Relaxed structures from a DFT study of these cases:
- an O vacancy with added 2 Cl near the interface of amorphous Al2O3 on amorphous InGaZnO4
- an O vacancy near the interface of amorphous Al2O3 on amorphous InGaZnO4

They can include metastable forms and reference structures, such as a clean host or a free molecule. Learned potentials proposed many of the starting structures, and made any amorphous part.

A periodic cell (Al52Cl2Ga20In20O157Zn20), relaxed in r2SCAN:
271
Lattice="11 0 0 0 11 0 0 0 25.6374" pbc="T T T"
O 7.59 9.48 0.219
O 0.307 9.916 0.226
Ga 8.317 3.756 0.31
In 2.585 3.947 0.482
Zn 7.001 0.263 0.691
Zn 3.599 0.536 0.699
O 5.726 7.176 0.661
In 9.433 9.095 1.033
Ga 5.705 5.289 1.069
O 8.98 5.326 1.108
In 3.597 7.505 1.074
O 1.409 7.721 1.147
O 5.862 3.232 1.165
In 10.96 6.147 1.195
O 3.85 5.379 1.315
O 3.109 2.207 1.632
O 9.11 2.653 1.587
Zn 0.006 2.89 1.629
O 3.364 9.807 1.596
O 0.438 0.97 1.734
Zn 1.487 9.654 1.828
O 0.942 4.462 2.17
O 5.827 0.283 2.339
O 8.789 10.635 2.4
O 9.632 7.561 2.526
Ga 5.794 2.118 2.557
O 6.392 5.541 2.857
Zn 8.446 5.827 2.959
Ga 10.362 0.312 3.054
O 4.301 7.686 3.074
Ga 2.839 2.021 3.418
Zn 8.852 2.889 3.477
O 0.383 9.732 3.461
In 4.275 9.867 3.492
O 1.013 6.7 3.677
O 7.169 2.098 3.785
O 4.588 2.684 3.868
Zn 4.963 4.695 3.946
Ga 1.313 4.86 3.96
Ga 10.727 7.992 3.956
O 2.914 0.361 4.149
In 7.372 10.921 4.071
O 9.374 4.544 4.245
Zn 2.847 7.097 4.203
O 1.623 2.993 4.339
In 6.031 7.307 4.264
O 6.037 9.371 4.439
O 10.098 1.467 4.455
O 3.178 5.178 4.537
O 7.937 6.866 4.939
Zn 1.587 10.196 4.986
O 2.909 8.81 5.063
O 8.771 10.055 5.401
Ga 5.686 2.423 5.476
O 6.157 4.224 5.5
Zn 0.091 2.945 5.605
O 10.656 8.123 5.761
O 6.545 0.878 5.859
O 0.821 4.893 5.876
In 8.269 4.966 5.937
O 5.027 6.801 6.07
In 9.756 0.54 6.442
In 2.759 4.029 6.352
In 8.653 8.227 6.513
O 4.118 2.319 6.553
Zn 0.253 6.506 6.725
O 0.79 10.733 6.662
In 3.8 8.236 6.868
Zn 2.71 0.925 7.007
O 9.672 2.645 6.959
O 1.458 2.497 7.113
O 4.092 10.367 7.175
Zn 5.606 5.357 7.311
O 9.368 6.303 7.357
In 6.326 10.764 7.538
O 1.7 7.65 7.573
O 6.992 8.751 7.654
O 7.394 4.436 7.758
Ga 0.755 9.261 7.803
O 8.374 0.383 8.045
O 3.958 4.494 7.986
In 8.068 2.559 8.432
Ga 4.375 2.709 8.53
O 6.045 1.874 8.569
O 10.061 9.051 8.569
In 0.195 3.059 8.717
Zn 8.479 5.536 8.997
O 4.133 8.305 8.969
O 3.311 1.134 9.055
Ga 3.837 10.212 9.058
O 5.862 6.083 9.189
O 1.916 9.759 9.233
O 10.914 1.079 9.33
In 6.254 8.104 9.505
O 9.414 3.862 9.58
Zn 2.21 7.655 9.569
O 5.681 10.298 9.629
O 1.627 3.958 9.886
In 9.345 10.904 9.884
Zn 1.588 0.502 9.998
Ga 9.898 7.919 10.09
O 8.226 7.09 10.204
Ga 4.64 5.306 10.324
O 0.413 6.964 10.306
Zn 6.203 1.182 10.371
O 8.159 1.556 10.415
O 4.451 3.424 10.352
O 3.15 6.446 10.746
Ga 2.759 3.055 11.104
O 9.713 9.382 11.265
In 1.114 5.391 11.493
O 1.977 1.463 11.564
In 9.159 2.882 11.63
O 3.114 9.272 11.763
O 5.424 6.061 11.91
Zn 7.438 6.298 12.04
Ga 4.172 7.583 11.964
O 6.016 0.745 12.111
O 10.921 3.726 12.133
O 5.688 8.696 12.193
Zn 4.66 10.424 12.191
O 2.676 4.286 12.426
O 8.146 4.545 12.447
O 10.062 1.202 12.785
Ga 0.899 1.314 13.042
Ga 9.706 8.908 13.066
O 8.158 7.808 13.21
Ga 2.094 9.153 13.301
O 0.458 8.201 13.367
Zn 3.865 5.276 13.462
O 3.288 7.233 13.533
Cl 5.52 3.67 13.61
O 0.617 5.598 13.639
Cl 3.763 0.893 13.773
Ga 6.129 1.313 13.841
Ga 6.604 8.647 13.85
Al 0.045 3.991 13.881
O 1.219 10.722 13.927
O 7.797 2.201 14.035
Al 7.908 4.026 14.115
O 1.023 2.611 14.334
O 6.528 10.393 14.436
O 9.453 9.917 14.548
Al 0.605 6.957 14.663
In 9.364 1.019 14.851
O 9.555 3.947 14.864
O 7.406 5.511 15.056
O 2.903 9.18 15.053
O 5.696 7.658 15.275
O 4.097 5.717 15.44
Al 3.578 7.527 15.376
O 10.154 7.26 15.583
Al 1.818 10.457 15.637
O 5.694 1.51 15.744
O 1.928 6.735 15.767
O 3.087 3.385 15.92
Al 5.797 5.741 15.893
Al 8.622 6.476 16.036
Al 1.397 2.531 16.123
Al 9.736 9.019 16.054
Al 6.407 10.962 16.118
Al 2.468 5.038 16.196
O 2.168 0.979 16.36
O 10.545 1.909 16.425
O 0.724 4.266 16.408
O 8.143 8.219 16.375
O 0.369 9.697 16.43
O 8.133 0.143 16.513
Al 4.639 2.745 16.488
Al 9.883 3.606 16.704
O 5.754 4.127 16.784
O 5.508 9.72 16.925
Al 6.486 8.2 16.994
O 8.117 2.815 17.25
O 8.925 5.16 17.207
O 3.904 7.689 17.316
O 6.626 6.396 17.41
Al 7.298 4.314 17.629
O 2.692 10.162 17.747
Al 8.02 1.209 17.915
O 2.6 5.232 17.948
Al 4.142 9.311 17.927
O 4.256 1.939 18.001
Al 0.939 9.599 18.131
Al 2.611 1.039 18.201
O 1.536 2.549 18.168
Al 2.72 6.9 18.399
O 6.511 0.553 18.622
O 10.303 3.508 18.563
Al 1.14 4.33 18.563
O 1.356 7.963 18.598
O 10.176 9.109 18.663
Al 10.932 1.833 18.832
O 6.775 8.487 18.77
O 0.857 0.205 18.926
O 0.11 5.765 18.885
O 9.371 0.908 18.964
Al 7.217 6.777 19.19
O 7.473 4.73 19.346
Al 9.469 5.046 19.256
Al 10.686 7.443 19.32
O 8.944 6.821 19.397
Al 5.113 1.501 19.506
O 4.57 9.335 19.682
Al 9.509 10.329 19.745
Al 6.405 9.957 19.82
O 3.341 0.852 19.952
O 3.469 6.782 19.997
O 1.858 4.284 20.349
O 5.957 6.378 20.379
O 6.006 2.79 20.47
O 0.476 1.91 20.582
O 8.003 10.19 20.554
Al 1 0.185 20.807
Al 6.164 4.611 20.795
Al 4.873 7.761 20.788
O 5.607 0.342 20.887
O 2.069 9.732 20.893
O 9.797 4.695 20.979
O 0.125 7.451 21.043
Al 3.763 10.431 21.002
Al 2.962 5.479 21.064
O 10.458 10.376 21.176
Al 1.354 3.046 21.505
O 6.233 8.765 21.502
O 4.389 4.565 21.631
Al 6.622 1.648 21.832
Al 0.095 5.766 21.848
Al 1.679 8.157 21.806
O 3.65 8.286 22.041
O 1.872 6.291 22.195
Al 7.616 9.612 22.175
O 8.284 2.336 22.263
O 7.202 4.849 22.308
Al 8.879 4.187 22.407
O 2.724 2.456 22.52
O 1.046 0.421 22.621
O 0.502 4.014 22.671
O 3.907 10.941 22.792
Al 4.172 3.375 22.923
Al 10.633 10.225 22.943
O 7.012 0.102 23.039
O 9.076 9.072 23.042
O 5.637 2.403 23.135
O 9.812 5.923 23.126
Al 2.516 0.865 23.347
O 0.774 8.82 23.307
O 5.042 6.434 23.603
Al 6.598 5.758 23.712
Al 4.17 7.908 23.656
Al 9.303 7.448 23.785
Al 5.381 10.822 23.775
Al 8.725 1.719 23.883
O 10.014 0.535 24.225
O 9.338 3.538 24.21
O 7.6 7.155 24.206
Al 0.114 3.967 24.348
O 5.38 9.118 24.28
O 4.086 3.487 24.688
O 2.851 8.039 24.781
O 2.194 0.554 25.008
Al 5.737 2.648 25.021
Al 1.067 8.373 25.032
O 6.717 4.605 25.094
O 5.23 0.818 25.247
O 7.525 1.958 25.188
O 1.008 5.178 25.234
Al 6.583 8.214 25.215
O 0.621 2.596 25.34
O 10.283 7.654 25.255
Al 0.478 0.757 25.503

A periodic cell (Al52Cl2Ga20In20O157Zn20, charge +1, net moment 1 μB), relaxed in r2SCAN:
271
Lattice="11 0 0 0 11 0 0 0 25.6374" pbc="T T T"
O 7.578 9.488 0.209
O 0.287 9.922 0.237
Ga 8.31 3.76 0.304
In 2.581 3.95 0.486
Zn 7.009 0.271 0.716
Zn 3.585 0.527 0.691
O 5.705 7.192 0.66
In 9.41 9.092 1.028
Ga 5.699 5.304 1.062
O 8.972 5.334 1.096
In 3.58 7.509 1.091
O 5.858 3.245 1.165
In 10.947 6.154 1.185
O 1.394 7.724 1.157
O 3.846 5.38 1.332
O 3.113 2.201 1.641
O 9.097 2.665 1.596
Zn 10.994 2.906 1.631
O 3.318 9.832 1.634
O 0.428 0.982 1.731
Zn 1.444 9.645 1.85
O 0.924 4.483 2.175
O 5.793 0.288 2.355
O 8.73 10.656 2.373
Ga 5.729 2.125 2.544
O 9.592 7.571 2.538
O 6.382 5.575 2.854
Zn 8.426 5.835 2.938
Ga 10.31 0.329 3.01
O 4.262 7.705 3.096
Ga 2.813 2.028 3.424
Zn 8.793 2.915 3.471
O 0.322 9.748 3.473
In 4.215 9.887 3.527
O 0.965 6.726 3.713
O 7.106 2.119 3.79
O 4.555 2.711 3.875
Zn 4.931 4.723 3.917
Ga 1.283 4.888 3.964
Ga 10.661 8.008 3.989
In 7.314 10.925 4.069
O 2.881 0.4 4.241
O 9.332 4.565 4.247
Zn 2.8 7.129 4.221
O 1.6 3.017 4.329
In 6.01 7.333 4.263
O 10.047 1.484 4.409
O 3.152 5.208 4.535
O 5.97 9.401 4.487
O 7.903 6.91 4.983
Zn 1.512 10.217 5
O 2.854 8.841 5.094
Ga 5.73 2.454 5.443
O 8.718 10.008 5.36
O 6.135 4.273 5.482
Zn 0.066 2.946 5.574
O 10.614 8.127 5.804
O 6.623 0.935 5.917
O 0.802 4.884 5.894
In 8.236 5.003 5.941
O 5.025 6.838 6.081
In 9.668 0.539 6.34
In 2.761 4.019 6.315
O 4.168 2.325 6.547
In 8.602 8.233 6.567
Zn 0.208 6.489 6.74
O 0.689 10.733 6.679
Zn 2.764 0.921 6.919
O 9.695 2.599 6.942
In 3.787 8.251 6.874
O 1.481 2.445 7.053
O 4.116 10.388 7.19
Zn 5.577 5.358 7.293
O 9.324 6.302 7.402
O 1.68 7.646 7.576
In 6.289 10.85 7.615
O 7.374 4.404 7.75
O 7.004 8.87 7.783
Ga 0.717 9.239 7.774
O 8.406 0.421 8.04
O 3.93 4.491 7.963
In 8.051 2.535 8.426
Ga 4.351 2.699 8.514
O 6.033 1.836 8.645
In 0.249 2.974 8.647
O 10.035 8.994 8.587
O 3.23 1.156 9.027
Zn 8.449 5.447 9.041
O 4.079 8.348 8.976
O 5.791 6.14 9.147
Ga 3.75 10.249 9.058
O 1.835 9.793 9.239
O 9.486 3.719 9.509
Zn 2.183 7.63 9.554
In 6.194 8.13 9.552
O 10.827 1.217 9.798
O 5.526 10.358 9.819
In 9.364 10.732 9.794
O 1.599 3.86 9.931
Zn 1.576 0.51 10.113
Ga 9.888 7.828 10.118
O 8.202 7.044 10.213
O 4.38 3.435 10.306
Ga 4.631 5.301 10.296
O 0.406 6.878 10.271
O 8.11 1.127 10.644
Zn 6.179 1.335 10.556
O 3.127 6.424 10.736
Cl 7.05 3.778 10.956
Ga 2.778 3.018 11.14
O 9.794 9.296 11.279
In 9.451 2.484 11.436
In 1.092 5.324 11.474
O 2.197 1.376 11.704
O 3.159 9.255 11.767
O 5.39 6.061 11.918
Ga 4.158 7.555 11.936
Zn 4.767 10.331 11.854
Zn 7.399 6.431 12.041
O 5.762 8.639 12.097
O 5.282 1.078 12.217
O 10.882 3.668 12.163
O 2.668 4.269 12.454
O 8.351 4.816 12.591
O 10.222 1.056 12.891
Ga 1.046 1.272 13.135
Ga 9.773 8.949 13.093
O 8.197 7.872 13.232
O 0.536 8.261 13.434
Ga 2.228 9.123 13.369
Zn 3.856 5.289 13.462
O 3.309 7.262 13.54
O 0.561 5.595 13.605
Cl 5.552 3.728 13.718
Ga 6.168 1.351 13.762
Ga 6.619 8.651 13.818
O 7.827 2.181 13.928
Al 0.047 3.966 13.896
O 1.58 10.768 13.999
Al 7.942 4.009 14.14
O 6.48 10.437 14.285
O 1.07 2.621 14.36
Al 0.636 6.944 14.646
O 9.525 9.921 14.609
In 9.41 1.03 14.889
O 9.567 3.848 14.888
O 7.468 5.5 15.091
O 3.122 9.207 15.092
O 5.764 7.672 15.256
O 4.145 5.737 15.445
Al 3.655 7.525 15.4
O 5.451 1.438 15.531
O 10.204 7.223 15.605
O 1.972 6.753 15.738
Al 2.012 10.435 15.745
O 3.103 3.435 15.897
Al 5.847 5.731 15.891
Al 6.326 10.975 15.993
Al 1.445 2.551 16.141
Al 8.654 6.484 16.082
Al 9.853 8.97 16.077
Al 2.478 5.068 16.203
O 2.295 1.029 16.342
O 8.015 0.254 16.408
O 0.735 4.283 16.386
O 8.219 8.24 16.404
O 0.487 9.67 16.413
O 10.601 1.894 16.482
Al 4.63 2.764 16.451
Al 9.92 3.604 16.731
O 5.793 4.105 16.77
O 5.546 9.725 16.89
Al 6.555 8.221 16.992
O 8.96 5.15 17.227
O 8.135 2.811 17.254
O 3.953 7.676 17.336
O 6.673 6.406 17.398
Al 7.325 4.311 17.64
O 2.745 10.162 17.682
Al 8.002 1.196 17.896
Al 4.196 9.305 17.923
O 4.321 1.958 17.977
O 2.613 5.244 17.952
Al 0.987 9.593 18.132
Al 2.667 1.069 18.195
O 1.579 2.569 18.15
Al 2.764 6.901 18.426
O 6.521 0.548 18.639
O 10.335 3.506 18.572
Al 1.167 4.335 18.595
O 1.401 7.967 18.615
O 10.209 9.105 18.614
Al 10.952 1.814 18.77
O 6.791 8.499 18.767
O 0.914 0.209 18.89
O 9.393 0.86 18.888
O 0.131 5.769 18.886
Al 7.236 6.785 19.198
O 7.488 4.743 19.349
Al 9.489 5.053 19.257
Al 10.714 7.444 19.318
O 8.966 6.835 19.387
Al 5.146 1.512 19.505
O 4.583 9.34 19.679
Al 9.516 10.307 19.719
Al 6.416 9.962 19.835
O 3.385 0.863 19.918
O 3.491 6.775 20.023
O 1.871 4.285 20.36
O 5.975 6.388 20.384
O 0.488 1.908 20.537
O 6.024 2.799 20.473
O 8.021 10.193 20.553
Al 1.007 0.191 20.785
Al 6.175 4.619 20.804
Al 4.885 7.763 20.81
O 5.619 0.349 20.898
O 2.091 9.752 20.881
O 9.806 4.709 20.979
O 0.141 7.464 21.04
Al 3.784 10.451 20.999
Al 2.971 5.478 21.09
O 10.477 10.361 21.142
Al 1.341 3.037 21.501
O 6.244 8.779 21.5
O 4.402 4.566 21.642
Al 6.631 1.659 21.839
Al 1.693 8.172 21.809
Al 0.101 5.777 21.855
O 3.651 8.3 22.048
O 1.875 6.298 22.207
Al 7.625 9.625 22.181
O 8.292 2.344 22.264
O 7.21 4.856 22.313
Al 8.89 4.196 22.41
O 2.722 2.458 22.511
O 1.038 0.442 22.597
O 0.494 4.008 22.669
O 3.91 10.956 22.79
Al 4.17 3.37 22.926
Al 10.637 10.234 22.924
O 7.023 0.113 23.046
O 9.088 9.08 23.034
O 5.637 2.401 23.141
O 9.815 5.933 23.126
Al 2.508 0.868 23.339
O 0.787 8.842 23.306
O 5.044 6.453 23.594
Al 6.596 5.768 23.709
Al 4.162 7.922 23.667
Al 9.299 7.456 23.783
Al 5.384 10.84 23.779
Al 8.722 1.722 23.884
O 10.019 0.542 24.215
O 9.338 3.544 24.215
O 7.596 7.168 24.205
O 5.371 9.134 24.277
Al 0.116 3.967 24.35
O 4.079 3.487 24.691
O 2.846 8.051 24.797
O 2.181 0.547 24.997
Al 5.733 2.651 25.026
Al 1.061 8.388 25.035
O 6.709 4.618 25.094
O 7.523 1.967 25.192
O 1.009 5.181 25.234
Al 6.569 8.223 25.21
O 5.228 0.824 25.259
O 0.624 2.601 25.348
O 10.28 7.661 25.252
Al 0.47 0.761 25.502

A periodic cell (Al52Cl2Ga20In20O157Zn20, charge +1, net moment 1 μB), relaxed in r2SCAN:
271
Lattice="11 0 0 0 11 0 0 0 25.6374" pbc="T T T"
O 7.59 9.488 0.223
O 0.296 9.924 0.25
Ga 8.315 3.761 0.316
In 2.591 3.954 0.493
Zn 6.994 0.265 0.711
Zn 3.588 0.534 0.698
O 5.72 7.186 0.66
In 9.424 9.099 1.049
Ga 5.709 5.301 1.072
O 8.983 5.335 1.099
In 3.596 7.515 1.086
O 5.873 3.24 1.171
In 10.959 6.156 1.184
O 1.408 7.725 1.153
O 3.856 5.384 1.336
O 3.107 2.205 1.638
O 9.104 2.665 1.605
Zn 0.002 2.903 1.641
O 3.344 9.823 1.624
O 0.43 0.982 1.752
Zn 1.469 9.646 1.854
O 0.936 4.482 2.175
O 5.816 0.291 2.357
O 8.769 10.639 2.426
O 9.614 7.565 2.544
Ga 5.774 2.126 2.56
O 6.396 5.566 2.865
Zn 8.441 5.83 2.943
Ga 10.343 0.329 3.064
O 4.295 7.703 3.092
Ga 2.828 2.032 3.426
Zn 8.827 2.903 3.49
O 0.355 9.739 3.48
In 4.261 9.888 3.515
O 0.994 6.723 3.704
O 7.14 2.116 3.805
O 4.574 2.711 3.868
Zn 4.946 4.722 3.937
Ga 1.3 4.881 3.964
Ga 10.693 8 3.988
In 7.359 10.936 4.103
O 2.907 0.388 4.204
Zn 2.829 7.125 4.21
O 1.609 3.012 4.337
O 9.343 4.565 4.253
In 6.031 7.33 4.279
O 10.069 1.474 4.475
O 6.017 9.395 4.478
O 3.164 5.204 4.55
O 7.925 6.913 4.998
Zn 1.56 10.203 4.99
O 2.896 8.829 5.09
Ga 5.694 2.449 5.463
O 6.138 4.258 5.506
O 8.737 10.066 5.461
Zn 0.074 2.949 5.597
O 10.642 8.144 5.8
O 6.56 0.916 5.898
O 0.796 4.899 5.881
In 8.247 4.999 5.946
O 5.039 6.822 6.095
In 2.741 4.049 6.348
In 9.735 0.552 6.475
O 4.108 2.342 6.536
In 8.633 8.251 6.586
Zn 0.23 6.505 6.736
O 0.775 10.744 6.677
Zn 2.702 0.933 6.949
In 3.797 8.239 6.883
O 9.666 2.653 6.982
O 1.445 2.51 7.106
O 4.12 10.373 7.192
Zn 5.591 5.356 7.312
O 9.349 6.312 7.396
O 1.696 7.638 7.587
In 6.292 10.807 7.579
O 7.382 4.428 7.767
O 6.989 8.823 7.778
Ga 0.726 9.239 7.779
O 3.934 4.504 8.008
O 8.346 0.411 8.1
In 8.051 2.563 8.451
Ga 4.324 2.703 8.499
O 6.01 1.886 8.567
O 10.037 9.048 8.571
In 0.172 3.077 8.695
O 3.25 1.151 9.003
Zn 8.446 5.527 9.02
O 4.133 8.32 8.987
Ga 3.775 10.223 9.056
O 5.86 6.072 9.202
O 1.879 9.76 9.221
O 10.832 1.124 9.377
O 9.392 3.845 9.615
Zn 2.189 7.639 9.581
In 6.229 8.093 9.57
O 5.538 10.381 9.809
Zn 1.532 0.526 9.927
O 1.581 3.965 9.903
In 9.293 10.917 9.939
Ga 9.883 7.912 10.088
O 8.212 7.077 10.232
Ga 4.621 5.267 10.292
O 0.396 6.957 10.331
Zn 6.115 1.334 10.399
O 4.434 3.378 10.353
O 8.059 1.556 10.503
O 3.144 6.403 10.722
Ga 2.724 3.059 11.103
O 9.686 9.371 11.27
O 1.963 1.447 11.513
In 1.052 5.357 11.521
In 9.194 2.873 11.647
O 3.144 9.2 11.711
O 5.402 5.991 11.924
Ga 4.173 7.519 11.932
Zn 4.762 10.303 11.892
Zn 7.445 6.278 12.046
O 5.755 8.612 12.121
O 5.809 0.888 12.15
O 10.949 3.652 12.249
O 2.654 4.271 12.449
O 8.133 4.52 12.439
O 10.045 1.089 12.741
Ga 0.864 1.303 12.966
Ga 9.725 8.916 13.073
O 8.185 7.798 13.228
Ga 2.181 9.11 13.294
Zn 3.903 5.254 13.427
O 0.493 8.251 13.389
O 3.298 7.237 13.518
Cl 3.763 0.768 13.578
Cl 5.52 3.609 13.642
O 0.542 5.632 13.607
Ga 6.622 8.62 13.84
Ga 6.201 1.28 13.898
O 1.383 10.748 13.907
O 7.832 2.163 14.014
Al 0.122 3.994 14.038
Al 7.914 4.004 14.104
O 1.016 2.493 14.325
O 6.543 10.382 14.412
O 9.498 9.925 14.562
Al 0.614 6.974 14.653
In 9.423 1.024 14.86
O 9.531 3.865 14.868
O 7.425 5.502 15.036
O 2.983 9.174 15.05
O 5.712 7.643 15.256
O 4.116 5.702 15.411
Al 3.61 7.508 15.367
O 10.175 7.264 15.598
O 5.644 1.454 15.719
O 1.95 6.738 15.736
Al 1.899 10.427 15.673
O 3.111 3.382 15.882
Al 5.815 5.723 15.872
Al 8.634 6.48 16.024
Al 1.443 2.512 16.089
O 0.719 4.259 16.093
Al 2.462 5.028 16.147
Al 9.765 9.014 16.067
Al 6.415 10.932 16.129
O 2.258 0.981 16.326
O 8.153 8.225 16.359
O 0.411 9.697 16.409
O 8.136 0.162 16.49
O 10.585 1.89 16.483
Al 4.649 2.746 16.473
Al 9.888 3.6 16.688
O 5.782 4.11 16.761
O 5.515 9.686 16.912
Al 6.504 8.178 16.992
O 8.952 5.161 17.189
O 8.137 2.817 17.255
O 3.917 7.651 17.314
O 6.651 6.377 17.392
Al 7.318 4.323 17.622
O 2.712 10.144 17.695
Al 8.026 1.207 17.909
O 2.542 5.208 17.904
Al 4.151 9.276 17.92
O 4.281 1.959 17.995
O 1.566 2.583 18.101
Al 0.959 9.594 18.116
Al 2.644 1.048 18.183
Al 2.717 6.87 18.39
O 10.36 3.532 18.523
O 6.514 0.54 18.593
O 1.371 7.96 18.588
O 10.192 9.116 18.634
Al 10.947 1.822 18.738
Al 1.186 4.309 18.694
O 6.783 8.47 18.762
O 0.898 0.217 18.875
O 9.388 0.904 18.942
O 0.151 5.758 18.93
Al 9.491 5.05 19.25
Al 7.235 6.764 19.191
O 7.497 4.736 19.338
Al 10.705 7.449 19.321
O 8.968 6.825 19.37
Al 5.134 1.502 19.497
O 4.57 9.321 19.671
Al 9.511 10.327 19.73
Al 6.407 9.939 19.819
O 3.358 0.851 19.924
O 3.475 6.747 19.984
O 1.91 4.253 20.387
O 5.967 6.37 20.373
O 0.505 1.928 20.509
O 6.026 2.787 20.467
O 8.009 10.186 20.541
Al 1.012 0.203 20.771
Al 6.176 4.606 20.805
Al 4.875 7.749 20.783
O 5.614 0.338 20.87
O 2.079 9.745 20.879
O 9.804 4.697 20.974
O 0.126 7.473 21.046
Al 3.774 10.438 20.989
Al 2.982 5.481 21.101
O 10.475 10.385 21.147
Al 1.349 3.014 21.53
O 6.236 8.764 21.484
O 4.41 4.564 21.65
Al 6.633 1.645 21.837
Al 1.681 8.173 21.809
Al 0.089 5.779 21.851
O 3.646 8.271 22.033
O 1.862 6.293 22.196
Al 7.618 9.612 22.169
O 8.294 2.336 22.269
O 7.213 4.851 22.312
Al 8.892 4.189 22.412
O 2.734 2.456 22.534
O 1.043 0.467 22.583
O 0.486 4 22.672
O 3.909 10.939 22.782
Al 4.182 3.371 22.937
Al 10.639 10.247 22.923
O 7.008 0.1 23.027
O 9.086 9.082 23.026
O 5.643 2.394 23.14
O 9.809 5.934 23.12
Al 2.515 0.858 23.343
O 0.791 8.857 23.307
O 5.046 6.441 23.597
Al 6.603 5.765 23.712
Al 4.17 7.913 23.657
Al 9.303 7.461 23.784
Al 5.382 10.83 23.776
Al 8.736 1.729 23.892
O 10.027 0.542 24.218
O 9.342 3.543 24.22
O 7.6 7.169 24.203
O 5.381 9.124 24.273
Al 0.121 3.96 24.357
O 4.095 3.49 24.7
O 2.853 8.05 24.788
O 2.183 0.537 24.999
Al 5.743 2.647 25.03
Al 1.068 8.395 25.037
O 6.72 4.614 25.097
O 7.529 1.957 25.194
O 1.017 5.176 25.232
Al 6.582 8.223 25.215
O 5.228 0.818 25.254
O 10.287 7.668 25.252
O 0.624 2.595 25.356
Al 0.476 0.758 25.518
